Relaxed crystal structures

Ag2CoBr4 (I-42m), relaxed in r2SCAN+rVV10:
{"group": "I-42m", "cell": {"a": 6.01, "c": 11.227}, "sites": [["Ag", "4d", 0, 0.5, 0.25], ["Co", "2a", 0, 0, 0], ["Br", "8i", 0.2457, 0.2457, 0.1057]]}

Rb2AgFeBr6 (I4/m), relaxed in r2SCAN+rVV10:
{"group": "I4/m", "cell": {"a": 7.387, "c": 10.884}, "sites": [["Rb", "4d", 0, 0.5, 0.25], ["Ag", "2b", 0, 0, 0.5], ["Fe", "2a", 0, 0, 0], ["Br", "4e", 0, 0, 0.236], ["Br", "8h", 0.1998, 0.2808, 0]]}

AgOsBr6 (R-3), relaxed in r2SCAN+rVV10:
{"group": "R-3", "cell": {"a": 6.443, "c": 17.811}, "sites": [["Os", "3a", 0, 0, 0], ["Ag", "3b", 0, 0, 0.5], ["Br", "18f", 0.3261, 0.302, 0.079]]}

Tl2AgFeBr6 (I4/m), relaxed in r2SCAN+rVV10:
{"group": "I4/m", "cell": {"a": 7.24, "c": 10.922}, "sites": [["Tl", "4d", 0, 0.5, 0.25], ["Ag", "2b", 0, 0, 0.5], ["Fe", "2a", 0, 0, 0], ["Br", "4e", 0, 0, 0.2355], ["Br", "8h", 0.1818, 0.2986, 0]]}

Cs2AgFeBr6 (Fm-3m), relaxed in r2SCAN+U:
{"group": "Fm-3m", "cell": {"a": 10.826}, "sites": [["Cs", "8c", 0.25, 0.25, 0.25], ["Ag", "4b", 0.5, 0.5, 0.5], ["Fe", "4a", 0, 0, 0], ["Br", "24e", 0.2386, 0, 0]]}
